Relaxed surfaces of Zr5C4 (R-3m)

Miller indices refer to the conventional cell with roughly a = 3.3 Å, c = 40.5 Å. A slab's termination, or an adsorbate's site, needn't be the most stable one. Unless it was free, the lattice is the bulk crystal's, which may come from another functional.

A (0001) slab (4 C and 5 Zr atoms), relaxed in RPBE:
9
Lattice="3.3657 0 0 -1.6828 2.9147 0 0 0 25.6118" pbc="T T F"
Zr 0 0 7.524
C 0 1.943 8.621
Zr 1.683 0.972 10.154
C 0 0 11.431
Zr 0 1.943 12.806
C 1.683 0.972 14.181
Zr 0 0 15.458
C 0 1.943 16.991
Zr 1.683 0.972 18.088

A (0001) slab with H added as an adsorbate (16 C, 1 H and 20 Zr atoms), relaxed in RPBE with the first 20 atoms held:
37
Lattice="6.7313 0 0 -3.3657 5.8295 0 0 0 25.6118" pbc="T T F"
Zr 0 0 6.274
Zr 3.366 0 6.274
Zr -1.683 2.915 6.274
Zr 1.683 2.915 6.274
C 0 1.943 7.371
C 3.366 1.943 7.371
C -1.683 4.858 7.371
C 1.683 4.858 7.371
Zr 1.683 0.972 8.904
Zr 5.048 0.972 8.904
Zr 0 3.886 8.904
Zr 3.366 3.886 8.904
C 0 0 10.181
C 3.366 0 10.181
C -1.683 2.915 10.181
C 1.683 2.915 10.181
Zr 0 1.943 11.556
Zr 3.366 1.943 11.556
Zr -1.683 4.858 11.556
Zr 1.683 4.858 11.556
C 1.683 0.974 12.925
C 5.048 0.972 12.938
C 0.002 3.885 12.925
C 3.364 3.885 12.925
Zr -1.683 2.927 14.209
Zr 1.683 2.915 14.204
Zr -3.355 5.824 14.209
Zr -0.01 5.824 14.209
C -0.006 1.94 15.731
C 3.372 1.94 15.731
C -1.683 4.858 15.717
C 1.683 4.864 15.731
Zr 1.683 0.986 16.842
Zr 5.048 0.971 16.831
Zr 0.012 3.879 16.841
Zr 3.354 3.879 16.841
H 1.683 2.916 17.873

A (0001) slab with H added as an adsorbate (16 C, 1 H and 20 Zr atoms), relaxed in RPBE with the first 20 atoms held:
37
Lattice="6.7313 0 0 -3.3657 5.8295 0 0 0 25.6118" pbc="T T F"
Zr 0 0 6.274
Zr 3.366 0 6.274
Zr -1.683 2.915 6.274
Zr 1.683 2.915 6.274
C 0 1.943 7.371
C 3.366 1.943 7.371
C -1.683 4.858 7.371
C 1.683 4.858 7.371
Zr 1.683 0.972 8.904
Zr 5.048 0.972 8.904
Zr 0 3.886 8.904
Zr 3.366 3.886 8.904
C 0 0 10.181
C 3.366 0 10.181
C -1.683 2.915 10.181
C 1.683 2.915 10.181
Zr 0 1.943 11.556
Zr 3.366 1.943 11.556
Zr -1.683 4.858 11.556
Zr 1.683 4.858 11.556
C 1.683 0.977 12.935
C 5.048 0.972 12.921
C 0.005 3.884 12.935
C 3.361 3.884 12.935
Zr -1.683 2.922 14.204
Zr 1.683 2.915 14.224
Zr -3.359 5.826 14.204
Zr -0.006 5.826 14.204
C -1.683 4.858 15.6
C 0.008 1.948 15.777
C 3.358 1.948 15.777
C 1.683 4.849 15.777
Zr 5.048 0.972 16.837
Zr 1.683 0.893 16.851
Zr -0.068 3.926 16.851
Zr 3.434 3.926 16.851
H -1.683 4.858 18.085

A (0001) slab with S added as an adsorbate (16 C, 1 S and 20 Zr atoms), relaxed in RPBE with the first 20 atoms held:
37
Lattice="6.7313 0 0 -3.3657 5.8295 0 0 0 25.6118" pbc="T T F"
Zr 0 0 6.274
Zr 3.366 0 6.274
Zr -1.683 2.915 6.274
Zr 1.683 2.915 6.274
C 0 1.943 7.371
C 3.366 1.943 7.371
C -1.683 4.858 7.371
C 1.683 4.858 7.371
Zr 1.683 0.972 8.904
Zr 5.048 0.972 8.904
Zr 0 3.886 8.904
Zr 3.366 3.886 8.904
C 0 0 10.181
C 3.366 0 10.181
C -1.683 2.915 10.181
C 1.683 2.915 10.181
Zr 0 1.943 11.556
Zr 3.366 1.943 11.556
Zr -1.683 4.858 11.556
Zr 1.683 4.858 11.556
C 1.683 0.972 12.927
C 5.048 0.972 12.927
C 0 3.886 12.933
C 3.366 3.886 12.927
Zr 0 0 14.221
Zr 3.366 0.017 14.206
Zr 1.698 2.906 14.206
Zr 5.034 2.906 14.206
C 0 1.947 15.722
C 3.366 1.943 15.717
C -1.679 4.856 15.722
C 1.68 4.856 15.722
Zr 0 3.886 16.8
Zr 1.669 0.964 16.877
Zr 5.062 0.964 16.877
Zr 3.366 3.902 16.877
S 0 0 18.647

A (0001) slab with S added as an adsorbate (16 C, 1 S and 20 Zr atoms), relaxed in RPBE with the first 20 atoms held:
37
Lattice="6.7313 0 0 -3.3657 5.8295 0 0 0 25.6118" pbc="T T F"
Zr 0 0 6.274
Zr 3.366 0 6.274
Zr -1.683 2.915 6.274
Zr 1.683 2.915 6.274
C 0 1.943 7.371
C 3.366 1.943 7.371
C -1.683 4.858 7.371
C 1.683 4.858 7.371
Zr 1.683 0.972 8.904
Zr 5.048 0.972 8.904
Zr 0 3.886 8.904
Zr 3.366 3.886 8.904
C 0 0 10.181
C 3.366 0 10.181
C -1.683 2.915 10.181
C 1.683 2.915 10.181
Zr 0 1.943 11.556
Zr 3.366 1.943 11.556
Zr -1.683 4.858 11.556
Zr 1.683 4.858 11.556
C 1.683 0.974 12.934
C 5.048 0.972 12.911
C 0.002 3.885 12.934
C 3.364 3.885 12.934
Zr -1.683 2.926 14.2
Zr 1.683 2.915 14.242
Zr -3.356 5.824 14.2
Zr -0.01 5.824 14.2
C -1.683 4.858 15.616
C -0.01 1.937 15.762
C 3.376 1.937 15.762
C 1.683 4.869 15.762
Zr 5.048 0.972 16.785
Zr 1.683 0.907 16.867
Zr -0.056 3.919 16.867
Zr 3.422 3.919 16.867
S -1.683 4.858 18.717

A (0001) slab with N added as an adsorbate (12 C, 1 N and 15 Zr atoms), relaxed in RPBE with the first 18 atoms held:
28
Lattice="0 5.8295 0 -5.0485 2.9147 0 0 0 25.6118" pbc="T T F"
Zr 0 0 6.274
Zr -1.683 2.915 6.274
Zr -3.366 5.829 6.274
C -3.366 1.943 7.371
C 0 1.943 7.371
C -1.683 4.858 7.371
Zr -1.683 0.972 8.904
Zr -3.366 3.886 8.904
Zr 0 3.886 8.904
C 0 0 10.181
C -1.683 2.915 10.181
C -3.366 5.829 10.181
Zr -3.366 1.943 11.556
Zr 0 1.943 11.556
Zr -1.683 4.858 11.556
C -1.683 0.972 12.931
C -3.366 3.886 12.931
C 0 3.886 12.931
Zr 0 0 14.229
Zr -1.683 2.915 14.229
Zr -3.366 5.83 14.176
C -5.018 4.877 15.706
C -1.715 4.876 15.706
C -3.367 7.737 15.706
Zr -3.367 4.034 16.909
Zr -4.924 6.729 16.908
Zr -1.811 6.729 16.909
N -3.367 5.831 17.988

A (0001) slab with H added as an adsorbate (12 C, 1 H and 15 Zr atoms), relaxed in RPBE with the first 18 atoms held:
28
Lattice="0 5.8295 0 -5.0485 2.9147 0 0 0 25.6118" pbc="T T F"
Zr 0 0 6.274
Zr -1.683 2.915 6.274
Zr -3.366 5.829 6.274
C -3.366 1.943 7.371
C 0 1.943 7.371
C -1.683 4.858 7.371
Zr -1.683 0.972 8.904
Zr -3.366 3.886 8.904
Zr 0 3.886 8.904
C 0 0 10.181
C -1.683 2.915 10.181
C -3.366 5.829 10.181
Zr -3.366 1.943 11.556
Zr 0 1.943 11.556
Zr -1.683 4.858 11.556
C -1.683 0.972 12.931
C -3.366 3.886 12.931
C 0 3.886 12.931
Zr 0 0 14.214
Zr -1.683 2.915 14.214
Zr -3.366 5.83 14.202
C -5.035 4.866 15.729
C -1.697 4.866 15.729
C -3.366 7.757 15.729
Zr -3.366 3.921 16.84
Zr -5.02 6.784 16.84
Zr -1.713 6.784 16.84
H -3.368 5.831 17.898

A (0001) slab with H added as an adsorbate (12 C, 1 H and 15 Zr atoms), relaxed in RPBE with the first 18 atoms held:
28
Lattice="0 5.8295 0 -5.0485 2.9147 0 0 0 25.6118" pbc="T T F"
Zr 0 0 6.274
Zr -1.683 2.915 6.274
Zr -3.366 5.829 6.274
C -3.366 1.943 7.371
C 0 1.943 7.371
C -1.683 4.858 7.371
Zr -1.683 0.972 8.904
Zr -3.366 3.886 8.904
Zr 0 3.886 8.904
C 0 0 10.181
C -1.683 2.915 10.181
C -3.366 5.829 10.181
Zr -3.366 1.943 11.556
Zr 0 1.943 11.556
Zr -1.683 4.858 11.556
C -1.683 0.972 12.931
C -3.366 3.886 12.931
C 0 3.886 12.931
Zr -5.045 2.913 14.209
Zr -1.686 2.913 14.209
Zr -3.366 5.833 14.209
C -3.366 1.943 15.603
C 0 1.943 15.793
C -1.683 4.858 15.793
Zr -1.751 1.011 16.854
Zr -3.366 3.808 16.854
Zr -4.982 6.84 16.854
H -3.365 1.943 18.083

A (0001) slab with OH added as an adsorbate (12 C, 1 H, 1 O and 15 Zr atoms), relaxed in RPBE with the first 18 atoms held:
29
Lattice="0 5.8295 0 -5.0485 2.9147 0 0 0 25.6118" pbc="T T F"
Zr 0 0 6.274
Zr -1.683 2.915 6.274
Zr -3.366 5.829 6.274
C -3.366 1.943 7.371
C 0 1.943 7.371
C -1.683 4.858 7.371
Zr -1.683 0.972 8.904
Zr -3.366 3.886 8.904
Zr 0 3.886 8.904
C 0 0 10.181
C -1.683 2.915 10.181
C -3.366 5.829 10.181
Zr -3.366 1.943 11.556
Zr 0 1.943 11.556
Zr -1.683 4.858 11.556
C -1.683 0.972 12.931
C -3.366 3.886 12.931
C 0 3.886 12.931
Zr 0 0 14.214
Zr -1.683 2.915 14.204
Zr -3.366 5.829 14.214
C -3.343 1.956 15.726
C -0.023 1.956 15.726
C -1.683 4.832 15.726
Zr -1.683 1.022 16.855
Zr -3.322 3.861 16.855
Zr -0.044 3.861 16.855
O -1.683 2.915 18.209
H -1.683 2.915 19.176

A (0001) slab with OH added as an adsorbate (12 C, 1 H, 1 O and 15 Zr atoms), relaxed in RPBE with the first 18 atoms held:
29
Lattice="0 5.8295 0 -5.0485 2.9147 0 0 0 25.6118" pbc="T T F"
Zr 0 0 6.274
Zr -1.683 2.915 6.274
Zr -3.366 5.829 6.274
C -3.366 1.943 7.371
C 0 1.943 7.371
C -1.683 4.858 7.371
Zr -1.683 0.972 8.904
Zr -3.366 3.886 8.904
Zr 0 3.886 8.904
C 0 0 10.181
C -1.683 2.915 10.181
C -3.366 5.829 10.181
Zr -3.366 1.943 11.556
Zr 0 1.943 11.556
Zr -1.683 4.858 11.556
C -1.683 0.972 12.931
C -3.366 3.886 12.931
C 0 3.886 12.931
Zr -0.003 0.002 14.212
Zr -1.679 2.917 14.212
Zr -3.366 5.826 14.213
C -3.366 1.943 15.616
C 0 1.943 15.788
C -1.683 4.858 15.788
Zr -1.743 1.007 16.849
Zr -3.366 3.816 16.849
Zr -4.988 6.836 16.849
O -3.365 7.771 18.283
H -3.364 7.771 19.252

A (0001) slab with N added as an adsorbate (16 C, 1 N and 20 Zr atoms), relaxed in RPBE with the first 20 atoms held:
37
Lattice="6.7313 0 0 -3.3657 5.8295 0 0 0 25.6118" pbc="T T F"
Zr 0 0 6.274
Zr 3.366 0 6.274
Zr -1.683 2.915 6.274
Zr 1.683 2.915 6.274
C 0 1.943 7.371
C 3.366 1.943 7.371
C -1.683 4.858 7.371
C 1.683 4.858 7.371
Zr 1.683 0.972 8.904
Zr 5.048 0.972 8.904
Zr 0 3.886 8.904
Zr 3.366 3.886 8.904
C 0 0 10.181
C 3.366 0 10.181
C -1.683 2.915 10.181
C 1.683 2.915 10.181
Zr 0 1.943 11.556
Zr 3.366 1.943 11.556
Zr -1.683 4.858 11.556
Zr 1.683 4.858 11.556
C 1.683 0.972 12.938
C 5.049 0.972 12.939
C 0 3.886 12.938
C 3.366 3.886 12.93
Zr 0 0.019 14.228
Zr 3.366 0 14.174
Zr -1.667 2.905 14.228
Zr 1.667 2.905 14.228
C 3.366 1.963 15.703
C -1.699 4.848 15.703
C 1.7 4.848 15.703
C 0 1.943 15.754
Zr 3.366 3.886 16.807
Zr 1.78 0.915 16.931
Zr 4.951 0.915 16.931
Zr 0 3.999 16.931
N 3.365 0 17.966
